Relaxed structures from a DFT study of interstitial H near the interface of Si3N4 on the polar faces of GaN

They can include metastable forms and reference structures, such as a clean host or a free molecule. Learned potentials proposed many of the starting structures, and made any amorphous part.

A periodic cell (Ga75H22N146Si50, charge -1), relaxed in r2SCAN:
293
Lattice="11.4786 0 0 -0.4415 11.4701 0 -0.2932 -0.2245 23.9293" pbc="T T T"
H 7.387 10.258 0.029
N 10.215 1.224 0.487
N 0.081 6.636 0.579
N 1.736 0.443 0.844
N 3.94 2.732 0.812
N 9.335 4.391 0.812
N 6.248 4.94 0.775
N 2.219 8.859 0.821
N 10.588 9.635 0.798
N 4.341 11.096 0.77
N 7.066 1.947 0.852
N 0.875 3.577 0.878
N 3.131 5.777 0.874
N 5.329 8.071 0.871
N 8.369 7.34 0.96
N 7.477 10.389 1.025
Ga 8.807 2.492 1.291
Ga 9.285 10.971 1.345
Ga 6.575 0.25 1.434
Ga 3.432 0.924 1.425
Ga 0.463 1.694 1.371
Ga 5.766 3.157 1.437
Ga 4.848 6.237 1.368
Ga 1.851 7.031 1.354
Ga 10.193 7.838 1.374
Ga 0.896 10.189 1.379
Ga 2.685 4.079 1.472
Ga 11.075 4.883 1.487
Ga 7.942 5.542 1.495
Ga 3.973 9.335 1.469
Ga 7.055 8.6 1.561
N 8.847 2.499 3.307
N 1.743 7.088 3.348
N 10.155 7.846 3.334
N 9.266 10.936 3.32
N 6.576 0.184 3.4
N 3.52 0.953 3.391
N 0.403 1.744 3.351
N 5.706 3.254 3.392
N 2.633 3.999 3.417
N 11.038 4.832 3.397
N 7.933 5.544 3.413
N 4.876 6.31 3.363
N 3.955 9.359 3.396
N 0.859 10.124 3.358
N 7.048 8.606 3.467
Ga 1.73 0.451 3.979
Ga 10.141 1.234 4.009
Ga 7.06 1.982 3.964
Ga 3.953 2.729 4.036
Ga 0.868 3.505 4.017
Ga 9.268 4.262 4.004
Ga 6.152 5.027 4.025
Ga 3.082 5.809 3.969
Ga 0.003 6.608 4.037
Ga 8.397 7.334 4.03
Ga 5.271 8.076 4.045
Ga 2.168 8.861 4.009
Ga 10.577 9.647 3.985
Ga 7.496 10.421 4.01
Ga 4.384 11.154 4.041
N 7.035 1.982 5.938
N 3.051 5.807 5.941
N 10.555 9.649 5.942
N 1.716 0.457 5.956
N 10.123 1.222 5.97
N 3.931 2.741 5.984
N 0.843 3.508 5.969
N 9.245 4.273 5.953
N 6.142 5.032 5.967
N -0.038 6.587 5.979
N 8.37 7.345 5.969
N 5.251 8.094 5.983
N 2.156 8.876 5.961
N 7.48 10.413 5.963
N 4.368 11.159 5.989
Ga 6.582 0.206 6.598
Ga 3.471 0.964 6.618
Ga 0.408 1.73 6.63
Ga 8.788 2.489 6.594
Ga 5.702 3.241 6.593
Ga 2.607 4.026 6.602
Ga 11.009 4.788 6.598
Ga 7.91 5.552 6.569
Ga 4.809 6.3 6.596
Ga 1.741 7.088 6.592
Ga 10.127 7.881 6.609
Ga 7.025 8.625 6.576
Ga 3.918 9.371 6.601
Ga 0.835 10.152 6.617
Ga 9.239 10.91 6.616
N 8.765 2.497 8.545
N 5.675 3.238 8.543
N 10.998 4.791 8.547
N 7.885 5.566 8.504
N 4.793 6.29 8.541
N 1.72 7.092 8.531
N 7 8.63 8.518
N 3.895 9.36 8.54
N 6.553 0.196 8.559
N 3.451 0.97 8.57
N 0.393 1.73 8.599
N 2.583 4.022 8.558
N 10.111 7.909 8.554
N 0.819 10.151 8.585
N 9.218 10.911 8.574
Ga 9.209 4.301 9.133
Ga -0.054 6.603 9.138
Ga 8.335 7.356 9.121
Ga 5.234 8.085 9.131
Ga 10.09 1.228 9.202
Ga 6.996 1.981 9.193
Ga 3.903 2.753 9.215
Ga 0.836 3.517 9.244
Ga 6.131 5.019 9.156
Ga 3.014 5.805 9.195
Ga 2.135 8.863 9.216
Ga 7.446 10.4 9.191
Ga 4.321 11.144 9.169
Ga 1.711 0.445 9.277
Ga 10.548 9.683 9.288
N 8.323 7.378 11.032
N 10.049 1.244 11.14
N 9.181 4.341 11.054
N 6.124 4.988 11.103
N 2.982 5.81 11.134
N -0.087 6.637 11.053
N 5.225 8.051 11.06
N 4.262 11.1 11.099
N 1.702 0.434 11.246
N 6.979 1.967 11.158
N 3.882 2.762 11.165
N 0.808 3.531 11.236
N 2.123 8.839 11.167
N 7.412 10.398 11.157
N 10.534 9.746 11.313
Ga 6.457 0.162 11.716
Ga 8.76 2.566 11.706
Ga 10.94 4.871 11.661
Ga 7.851 5.624 11.715
Ga 4.775 6.256 11.691
Ga 10.065 7.903 11.735
Ga 6.974 8.589 11.697
Ga 3.911 9.289 11.734
Ga 5.65 3.223 11.781
Ga 1.644 7.056 11.808
Ga 3.47 0.967 11.857
Ga 0.34 1.712 11.85
Ga 2.582 4.057 11.913
Ga 9.106 11.004 11.88
Ga 0.904 10.116 12.001
H 3.7 1.114 13.431
H 0.208 1.498 13.384
N 6.065 0.012 13.54
N 8.924 2.947 13.556
N 10.747 5.207 13.586
N 8.034 5.765 13.631
N 4.966 6.109 13.582
N 9.93 7.827 13.626
N 6.93 8.276 13.577
N 1.325 7.155 13.715
N 4.006 8.7 13.703
N 2.896 4.298 13.778
N 8.987 -0.005 13.935
N 5.536 3.147 13.863
N 1.495 9.849 13.924
H -0.062 4.543 14.015
H 6.502 3.405 14.097
Si 9.111 4.572 14.091
H 4.211 9.631 14.101
Si 8.338 7.413 14.15
Si 5.435 7.619 14.176
Si 4.497 4.665 14.348
Si -0.286 6.848 14.27
Si 2.312 8.371 14.433
H 0.392 2.633 14.452
H 9.283 10.967 14.496
Si 5.558 1.337 14.581
Si 6.916 11.174 14.617
Si 8.799 1.714 14.722
N 0.492 3.392 15.129
Si 2.111 3.914 15.243
Si 0.815 10.59 15.244
N 7.217 1.374 15.279
N 1.458 0.79 15.528
N 10.587 10.644 15.663
N 3.308 2.725 15.783
N 9.161 4.318 15.756
N 4.604 0.457 15.879
N 10.05 1.831 15.935
N 5.609 7.649 15.885
N 8.378 7.828 15.855
N 6.529 10.157 15.905
N 10.98 6.777 16.013
N 4.628 4.85 16.074
N 2.718 8.099 16.085
Si 10.577 3.456 16.18
Si -0.156 0.787 16.307
Si 2.967 1.18 16.276
N 1.864 5.3 16.326
H 8.969 5.082 16.391
Si 6.958 8.569 16.444
Si 4.263 7.956 16.834
Si 9.679 7.53 16.931
N 1.18 9.979 16.869
Si 5.211 10.857 16.898
H 6.356 2.109 17.046
Si 4.441 3.351 16.953
Si 0.433 5.778 17.139
Si 3.344 5.415 17.174
Si -0.465 10.152 17.278
N 4.162 9.593 17.488
N 11.06 4.203 17.615
Si 2.43 9.166 17.588
N 5.597 2.357 17.685
N 2.559 1.347 17.934
N 10.166 8.9 17.935
N -0.193 0.268 18.008
H 6.714 5.807 17.961
N 3.83 6.798 18.026
N 6.804 0.095 18.142
N 3.317 3.982 18.082
N 9.248 6.369 18.119
N 7.016 8.742 18.151
H 2.022 0.595 18.338
N 0.452 6.826 18.544
H 8.845 2.114 18.612
Si 7.82 5.824 18.93
Si 7.322 10.339 18.876
Si 2.655 2.734 18.957
Si 5.854 1.252 19.106
Si 10.135 3.854 19.092
N 9.693 2.17 19.174
N 2.019 8.895 19.328
Si 10.454 6.486 19.357
Si 10.377 0.638 19.46
N 8.465 4.331 19.48
N 8.934 10.665 19.535
Si 6.426 8.089 19.723
Si 10.049 9.281 19.654
Si 4.016 6.405 19.756
N 4.926 -0.09 19.917
N 4.883 5.062 19.916
Si 1.402 7.363 19.937
N 1.295 3.057 20.001
N 3.886 2.366 20.088
N 10.947 4.998 20.088
N 2.34 5.981 20.238
N 4.781 8.003 20.209
N 6.416 2.394 20.284
N 7.414 6.827 20.304
N 9.826 7.753 20.325
N 6.621 9.732 20.319
N 2.158 0.367 20.526
Si 4.994 3.578 20.599
Si 1.125 4.717 20.622
N -0.065 9.912 20.576
Si 1.696 10.109 20.595
Si 7.474 3.623 20.699
Si 3.807 0.814 20.773
H 6.497 4.719 20.825
Si 4.736 9.744 20.781
Si 1.158 1.638 21.091
H -0.439 10.694 21.129
N 11.021 0.927 21.177
Si 8.636 7.343 21.497
N 0.604 7.457 21.623
H 0.043 8.305 21.631
N 3.101 9.877 21.7
Si 7.244 10.085 21.912
N 8.403 0.271 22.202
N 0.805 4.88 22.35
N 8.178 8.731 22.35
N 4.723 3.626 22.363
N 9.534 5.988 22.42
N 5.517 10.14 22.391
N 4.138 0.948 22.452
Si 9.87 1.238 22.549
N 1.797 2.354 22.544
N 7.66 3.741 22.452
H 6.102 5.916 22.474
H 7.627 0.803 22.615
N 10.309 3 22.601
Si -0.173 6.259 22.677
Si 6.082 4.514 22.949
Si 4.05 10.829 22.938
Si 3.58 2.453 22.999
Si 9.158 4.301 22.972
Si 0.52 3.383 23.081
H 1.975 8.636 23.726
H 10.206 9.392 23.707
H 5.088 7.927 23.782
H 8.02 7.246 23.877

A periodic cell (Ga75H22N146Si50, charge +1), relaxed in r2SCAN:
293
Lattice="11.4786 0 0 -0.4415 11.4701 0 -0.2932 -0.2245 23.9293" pbc="T T T"
H 7.256 10.257 0.017
N 10.161 1.212 0.4
N 0.042 6.624 0.544
N 9.191 4.401 0.69
N 1.695 0.421 0.823
N 7.015 1.936 0.758
N 3.853 2.7 0.843
N 0.778 3.565 0.845
N 6.144 4.965 0.762
N 2.176 8.845 0.83
N 10.554 9.624 0.782
N 4.302 11.078 0.781
N 3.069 5.766 0.856
N 8.315 7.345 0.935
N 5.276 8.068 0.894
N 7.431 10.399 0.999
Ga 8.739 2.507 1.27
Ga 9.252 10.949 1.329
Ga 0.424 1.672 1.355
Ga 5.71 3.152 1.402
Ga 10.962 4.872 1.429
Ga 4.761 6.25 1.42
Ga 1.797 7.018 1.371
Ga 10.147 7.829 1.358
Ga 0.857 10.173 1.393
Ga 6.528 0.258 1.455
Ga 3.375 0.892 1.465
Ga 2.604 4.081 1.48
Ga 7.851 5.554 1.473
Ga 3.924 9.322 1.499
Ga 7.007 8.601 1.567
N 0.361 1.734 3.324
N 8.803 2.498 3.264
N 10.975 4.826 3.342
N 10.114 7.841 3.313
N 9.228 10.933 3.292
N 6.54 0.189 3.396
N 3.479 0.939 3.406
N 5.669 3.246 3.357
N 2.581 3.994 3.412
N 7.882 5.542 3.385
N 4.824 6.307 3.384
N 1.701 7.081 3.351
N 3.917 9.355 3.412
N 0.824 10.118 3.36
N 7.01 8.607 3.463
Ga 1.687 0.444 3.996
Ga 10.101 1.231 3.995
Ga 7.019 1.986 3.972
Ga 3.913 2.726 4.031
Ga 0.812 3.502 4.001
Ga 9.219 4.264 3.99
Ga 6.109 5.019 4.024
Ga 3.033 5.801 3.993
Ga -0.042 6.596 4.023
Ga 8.36 7.329 4.024
Ga 2.129 8.854 4.027
Ga 10.541 9.639 3.982
Ga 7.462 10.42 4.013
Ga 5.236 8.074 4.063
Ga 4.348 11.148 4.061
N 7.014 1.981 5.932
N 9.22 4.268 5.934
N 10.534 9.643 5.936
N 1.692 0.453 5.961
N 10.099 1.219 5.952
N 3.91 2.737 5.977
N 0.814 3.504 5.952
N 6.12 5.025 5.961
N 3.027 5.8 5.95
N -0.061 6.578 5.964
N 8.349 7.339 5.959
N 5.232 8.09 5.992
N 2.134 8.871 5.97
N 7.46 10.41 5.957
N 4.348 11.154 5.999
Ga 6.565 0.203 6.605
Ga 3.451 0.961 6.625
Ga 0.385 1.727 6.63
Ga 8.769 2.487 6.592
Ga 5.679 3.238 6.598
Ga 2.582 4.018 6.603
Ga 10.986 4.783 6.595
Ga 7.889 5.548 6.567
Ga 4.79 6.294 6.604
Ga 1.717 7.081 6.599
Ga 10.108 7.873 6.606
Ga 7.009 8.62 6.581
Ga 3.899 9.365 6.616
Ga 0.814 10.147 6.626
Ga 9.221 10.907 6.614
N 8.763 2.494 8.54
N 5.671 3.233 8.546
N 10.996 4.787 8.544
N 7.884 5.562 8.501
N 4.792 6.285 8.548
N 1.72 7.086 8.537
N 7 8.624 8.521
N 6.551 0.191 8.562
N 3.449 0.964 8.577
N 0.392 1.725 8.599
N 2.58 4.015 8.559
N 10.113 7.902 8.552
N 3.895 9.354 8.552
N 0.821 10.147 8.594
N 9.218 10.907 8.57
Ga 9.209 4.298 9.132
Ga -0.051 6.598 9.142
Ga 8.338 7.352 9.124
Ga 5.238 8.08 9.142
Ga 10.09 1.225 9.2
Ga 6.997 1.976 9.192
Ga 3.9 2.748 9.219
Ga 0.836 3.512 9.245
Ga 6.132 5.015 9.159
Ga 3.016 5.797 9.2
Ga 2.137 8.856 9.225
Ga 7.447 10.394 9.19
Ga 4.321 11.138 9.177
Ga 1.711 0.441 9.288
Ga 10.549 9.678 9.286
N 8.346 7.376 11.038
N 10.066 1.242 11.139
N 9.199 4.339 11.055
N 6.143 4.984 11.108
N 3.006 5.8 11.145
N -0.059 6.634 11.061
N 5.247 8.046 11.078
N 4.278 11.092 11.113
N 6.995 1.958 11.159
N 3.898 2.757 11.174
N 0.828 3.526 11.241
N 2.146 8.831 11.182
N 7.432 10.392 11.156
N 1.722 0.429 11.274
N 10.556 9.742 11.318
Ga 6.479 0.151 11.713
Ga 8.775 2.563 11.7
Ga 10.961 4.867 11.655
Ga 7.872 5.622 11.715
Ga 4.798 6.25 11.701
Ga 10.093 7.897 11.733
Ga 7 8.586 11.704
Ga 3.933 9.281 11.749
Ga 5.671 3.218 11.774
Ga 1.676 7.048 11.817
Ga 3.497 0.965 11.862
Ga 0.352 1.712 11.857
Ga 2.603 4.052 11.921
Ga 9.129 10.999 11.866
Ga 0.929 10.103 12.008
H 0.202 1.523 13.395
N 6.097 -0.023 13.543
H 3.805 1.132 13.451
N 8.943 2.949 13.554
N 10.79 5.2 13.59
N 8.078 5.775 13.633
N 5.009 6.099 13.598
N 9.995 7.821 13.633
N 6.981 8.282 13.597
N 1.4 7.122 13.742
N 4.055 8.676 13.745
N 2.945 4.27 13.798
N 9.019 -0.008 13.935
N 5.574 3.132 13.862
H -0.017 4.536 14.005
N 1.564 9.811 13.961
H 6.545 3.378 14.09
Si 9.146 4.572 14.082
Si 8.398 7.417 14.147
H 4.261 9.615 14.121
Si 5.492 7.605 14.19
Si 4.552 4.644 14.347
Si -0.221 6.837 14.265
H 0.435 2.659 14.448
Si 2.38 8.332 14.478
H 9.316 10.962 14.481
Si 5.575 1.316 14.553
Si 6.953 11.169 14.614
Si 8.821 1.71 14.71
N 0.544 3.391 15.156
Si 0.885 10.59 15.25
N 7.239 1.367 15.272
Si 2.167 3.899 15.263
N 1.51 0.798 15.505
N 10.659 10.639 15.68
N 3.358 2.731 15.848
N 9.197 4.329 15.752
N 4.642 0.445 15.899
N 10.08 1.833 15.92
N 5.688 7.64 15.906
N 8.465 7.853 15.859
N 6.584 10.168 15.928
N -0.391 6.791 16.021
N 4.704 4.827 16.081
Si 10.605 3.457 16.173
N 2.797 8.035 16.172
Si -0.113 0.802 16.272
Si 3.011 1.167 16.274
H 9.041 5.123 16.357
N 1.945 5.248 16.398
Si 7.032 8.581 16.432
Si 9.799 7.584 16.899
Si 4.369 7.919 16.897
N 1.277 10.022 16.898
Si 5.257 10.853 16.904
Si 4.533 3.337 16.969
H 6.416 2.053 17.056
Si 3.443 5.386 17.193
Si 0.496 5.751 17.152
Si -0.373 10.194 17.297
N 4.243 9.567 17.535
N 11.067 4.203 17.618
Si 2.504 9.162 17.595
N 5.69 2.357 17.712
H 6.806 6.045 17.841
N 2.585 1.34 17.926
N -0.155 0.311 18.005
N 10.28 8.924 17.951
N 9.398 6.438 18.1
N 4.064 6.686 18.099
N 6.834 0.111 18.173
N 3.499 3.998 18.198
N 7.083 8.761 18.151
H 2.026 0.605 18.331
H 8.799 2.131 18.555
N 0.603 6.748 18.594
Si 7.926 5.986 18.793
Si 2.682 2.721 18.927
Si 7.358 10.356 18.869
Si 5.876 1.269 19.131
N 9.63 2.201 19.143
Si 10.064 3.888 19.054
N 8.358 4.422 19.334
N 2.102 8.853 19.338
Si 10.364 0.685 19.41
Si 10.568 6.513 19.381
N 8.953 10.687 19.539
Si 10.093 9.3 19.649
Si 6.49 8.109 19.7
Si 4.273 6.25 19.813
Si 1.608 7.268 19.941
N 4.96 -0.099 19.953
N 1.325 3.027 19.977
N 3.857 2.267 20.084
N 10.933 4.973 20.084
N 5.44 4.87 20.163
N 2.567 5.856 20.271
N 7.49 6.855 20.251
N 9.891 7.775 20.331
N 4.886 7.906 20.268
N 6.619 9.746 20.309
N 6.433 2.432 20.378
Si 7.125 4.022 20.432
N 2.13 0.32 20.515
Si 1.137 4.658 20.611
N -0.048 9.898 20.602
Si 1.695 10.062 20.581
Si 3.769 0.722 20.794
Si 4.912 3.34 20.762
Si 4.726 9.706 20.78
N 10.979 0.955 21.147
Si 1.135 1.608 21.06
H -0.404 10.702 21.13
H 7.803 0.92 21.337
Si 8.69 7.349 21.469
H 0.161 8.235 21.517
N 0.705 7.373 21.56
N 3.108 9.859 21.681
Si 7.15 9.954 21.926
N 8.248 0.453 22.146
N 7.379 4.282 22.172
N 0.801 4.847 22.322
N 8.172 8.714 22.346
N 4.53 3.613 22.413
N 9.551 6.031 22.369
N 5.485 10.098 22.408
N 4.079 0.921 22.469
Si 9.881 1.343 22.531
N 1.69 2.304 22.544
N 10.16 3.077 22.531
H 5.506 6.102 22.557
Si -0.149 6.245 22.655
Si 8.977 4.41 22.85
H 7.622 0.795 22.909
Si 5.798 4.707 22.945
Si 4.011 10.804 22.966
Si 3.439 2.39 23.056
Si 0.425 3.381 23.058
H 1.939 8.617 23.738
H 10.21 9.39 23.69
H 5.015 7.892 23.804
H 7.965 7.261 23.854

A periodic cell (Ga75H22N146Si50, charge -1), relaxed in r2SCAN:
293
Lattice="11.4786 0 0 -0.4415 11.4701 0 -0.2932 -0.2245 23.9293" pbc="T T T"
H 7.221 10.334 0.038
N 10.11 1.319 0.615
N 0.027 6.615 0.554
N 9.22 4.407 0.672
N 6.11 5.045 0.75
N 6.988 1.998 0.813
N 3.885 2.74 0.823
N 2.154 8.877 0.837
N 10.519 9.669 0.799
N 4.299 11.121 0.781
N 1.672 0.464 0.871
N 0.823 3.538 0.884
N 3.064 5.801 0.868
N 8.299 7.382 0.928
N 5.257 8.12 0.916
N 7.403 10.432 1.028
Ga 8.737 2.501 1.287
Ga 10.133 7.86 1.339
Ga 9.214 11.036 1.329
Ga 3.367 0.939 1.444
Ga 0.36 1.683 1.417
Ga 5.709 3.225 1.4
Ga 10.994 4.859 1.399
Ga 7.843 5.583 1.443
Ga 4.749 6.304 1.431
Ga 1.778 7.043 1.356
Ga 0.826 10.209 1.386
Ga 6.521 0.308 1.462
Ga 2.611 4.099 1.457
Ga 3.902 9.373 1.495
Ga 6.997 8.646 1.567
N 8.778 2.532 3.316
N 10.971 4.838 3.333
N 10.106 7.861 3.311
N 9.209 10.949 3.329
N 6.527 0.221 3.417
N 3.473 0.972 3.405
N 0.357 1.752 3.395
N 5.655 3.29 3.372
N 2.581 4.022 3.412
N 7.877 5.568 3.368
N 4.811 6.343 3.4
N 1.69 7.105 3.351
N 3.901 9.388 3.418
N 0.809 10.139 3.369
N 6.998 8.633 3.474
Ga 1.683 0.465 3.995
Ga 10.08 1.254 4.003
Ga 7.004 2.023 3.972
Ga 3.905 2.756 4.027
Ga 0.811 3.525 4
Ga 9.213 4.288 3.985
Ga 6.103 5.054 4.019
Ga 3.022 5.824 3.983
Ga -0.056 6.611 4.005
Ga 8.351 7.354 4.009
Ga 2.113 8.878 4.019
Ga 10.523 9.664 3.977
Ga 7.451 10.448 4.015
Ga 5.223 8.109 4.06
Ga 4.337 11.181 4.056
N 6.998 2.003 5.946
N 9.213 4.295 5.942
N 10.524 9.659 5.943
N 1.688 0.468 5.973
N 10.086 1.238 5.974
N 3.9 2.758 5.983
N 0.809 3.528 5.962
N 6.113 5.051 5.964
N 3.018 5.82 5.952
N -0.071 6.595 5.959
N 8.339 7.359 5.955
N 5.221 8.114 5.997
N 2.125 8.888 5.972
N 7.446 10.43 5.971
N 4.337 11.175 6.004
Ga 6.553 0.223 6.603
Ga 3.443 0.981 6.624
Ga 0.376 1.746 6.62
Ga 8.758 2.51 6.586
Ga 5.668 3.262 6.595
Ga 2.574 4.038 6.601
Ga 10.978 4.803 6.591
Ga 7.882 5.57 6.564
Ga 4.779 6.316 6.597
Ga 1.705 7.098 6.59
Ga 10.099 7.89 6.598
Ga 7 8.639 6.576
Ga 3.887 9.387 6.611
Ga 0.803 10.163 6.621
Ga 9.211 10.924 6.612
N 8.753 2.509 8.542
N 5.661 3.25 8.547
N 10.988 4.801 8.546
N 7.874 5.578 8.502
N 4.782 6.3 8.546
N 1.709 7.098 8.534
N 6.993 8.637 8.522
N 6.541 0.205 8.566
N 3.442 0.979 8.58
N 0.384 1.74 8.597
N 2.572 4.03 8.562
N 10.102 7.913 8.551
N 3.885 9.369 8.552
N 0.81 10.157 8.594
N 9.209 10.917 8.575
Ga 9.2 4.313 9.126
Ga -0.062 6.611 9.139
Ga 8.329 7.365 9.123
Ga 5.229 8.095 9.136
Ga 10.082 1.237 9.191
Ga 6.987 1.99 9.186
Ga 3.892 2.762 9.218
Ga 0.828 3.524 9.242
Ga 6.123 5.03 9.155
Ga 3.006 5.812 9.197
Ga 2.127 8.867 9.219
Ga 7.437 10.407 9.189
Ga 4.312 11.152 9.179
Ga 1.701 0.453 9.278
Ga 10.539 9.687 9.285
N 9.191 4.348 11.05
N 8.338 7.382 11.038
N 10.058 1.247 11.131
N 6.135 4.993 11.106
N 2.995 5.812 11.142
N -0.072 6.641 11.058
N 5.241 8.057 11.07
N 4.271 11.102 11.114
N 6.987 1.969 11.153
N 3.89 2.764 11.172
N 0.822 3.534 11.241
N 2.138 8.835 11.173
N 7.422 10.401 11.158
N 1.709 0.434 11.254
N 10.547 9.745 11.319
Ga 6.469 0.165 11.716
Ga 8.769 2.57 11.688
Ga 10.952 4.873 11.655
Ga 7.864 5.627 11.719
Ga 4.79 6.263 11.695
Ga 10.082 7.902 11.742
Ga 6.993 8.593 11.704
Ga 3.924 9.289 11.744
Ga 0.345 1.715 11.847
Ga 5.662 3.224 11.772
Ga 1.66 7.056 11.817
Ga 3.477 0.97 11.868
Ga 2.6 4.061 11.922
Ga 9.121 11.005 11.868
Ga 0.924 10.111 12
H 3.708 1.113 13.438
H 0.205 1.512 13.384
N 8.951 2.945 13.537
N 6.111 0.019 13.55
N 10.783 5.197 13.586
N 8.07 5.763 13.637
N 5.012 6.113 13.585
N 9.976 7.814 13.637
N 6.978 8.28 13.591
N 1.374 7.127 13.739
N 4.052 8.683 13.725
N 2.957 4.286 13.791
N 9.03 -0.015 13.92
N 5.592 3.144 13.865
N 1.575 9.817 13.924
H -0.018 4.536 13.999
H 6.565 3.404 14.069
Si 9.145 4.563 14.083
H 4.246 9.619 14.116
Si 8.383 7.407 14.161
Si 5.485 7.618 14.19
Si 4.561 4.664 14.345
Si -0.243 6.832 14.281
H 0.471 2.652 14.43
Si 2.371 8.334 14.461
H 9.337 10.958 14.467
Si 5.638 1.349 14.593
Si 6.968 11.168 14.617
Si 8.857 1.705 14.694
N 0.571 3.391 15.131
Si 0.907 10.579 15.23
N 7.287 1.373 15.286
Si 2.188 3.911 15.263
N 1.553 0.784 15.496
N 10.674 10.631 15.613
N 9.204 4.293 15.747
N 3.402 2.743 15.826
N 4.688 0.485 15.906
N 10.128 1.819 15.877
N 5.668 7.653 15.9
N 8.434 7.816 15.869
N 6.59 10.163 15.918
N -0.44 6.751 16.027
N 4.715 4.863 16.07
N 2.783 8.043 16.131
Si -0.078 0.778 16.246
Si 10.635 3.443 16.155
Si 3.048 1.183 16.263
H 9.024 5.062 16.382
N 1.945 5.259 16.386
Si 7.018 8.573 16.454
Si 9.734 7.504 16.947
Si 4.34 7.941 16.878
N 1.25 9.971 16.862
Si 5.273 10.856 16.913
Si 4.576 3.373 16.959
H 6.516 2.14 17.116
Si 3.439 5.411 17.193
Si 0.49 5.747 17.154
Si -0.407 10.144 17.239
N 4.21 9.591 17.498
N 11.094 4.19 17.595
Si 2.479 9.149 17.602
N 5.765 2.432 17.747
N -0.125 0.271 17.938
N 2.637 1.341 17.916
H 6.75 5.879 17.944
N 10.248 8.887 17.921
N 3.512 4.004 18.148
N 9.294 6.346 18.141
N 3.971 6.751 18.082
N 6.822 0.118 18.164
N 7.058 8.77 18.156
H 2.061 0.615 18.316
H 8.888 2.104 18.315
N 0.531 6.768 18.57
Si 2.793 2.718 18.927
Si 7.826 5.83 18.946
Si 7.366 10.364 18.886
N 9.655 2.169 18.983
Si 10.089 3.862 19.028
Si 5.811 1.262 19.118
Si 10.403 0.683 19.34
N 2.069 8.85 19.345
Si 10.512 6.466 19.376
N 8.4 4.311 19.47
N 8.996 10.682 19.473
Si 10.114 9.294 19.639
Si 6.505 8.117 19.732
Si 4.167 6.345 19.819
N 5.015 -0.123 19.96
N 4.118 2.256 19.966
N 1.492 3.053 19.992
Si 1.501 7.285 19.952
N 10.967 4.934 20.059
N 5.212 5.077 20.115
N 4.868 7.983 20.243
N 2.462 5.901 20.271
N 7.481 6.861 20.296
N 9.899 7.766 20.313
N 6.696 9.745 20.343
N 2.231 0.343 20.487
N 6.524 2.379 20.514
Si 1.154 4.644 20.641
N -0.016 9.922 20.6
Si 1.744 10.082 20.597
Si 4.981 3.568 20.684
Si 3.862 0.744 20.797
Si 4.822 9.717 20.828
Si 7.835 3.502 20.881
N 11.061 1.073 20.959
Si 1.222 1.624 21.027
H -0.392 10.723 21.117
H 6.445 1.799 21.361
Si 8.69 7.377 21.48
N 0.654 7.325 21.608
H 0.089 8.173 21.621
N 3.159 9.885 21.708
Si 7.355 10.119 21.935
N 9.104 3.019 21.953
N 8.543 0.249 22.194
N 7.2 4.526 22.205
N 0.673 4.673 22.344
N 4.244 0.967 22.448
Si 9.992 1.557 22.378
N 4.551 3.659 22.357
N 9.518 6.036 22.381
N 8.239 8.733 22.358
N 5.582 10.148 22.421
N 1.875 2.259 22.509
H 5.206 6.252 22.638
Si -0.193 6.144 22.669
H 7.849 0.731 22.777
Si 8.787 4.497 22.875
Si 5.668 4.877 22.907
Si 3.542 2.414 23.025
Si 4.103 10.832 22.963
Si 0.471 3.093 23.087
H 1.922 8.656 23.744
H 10.136 9.436 23.707
H 7.955 7.351 23.848
H 5.005 7.94 23.826
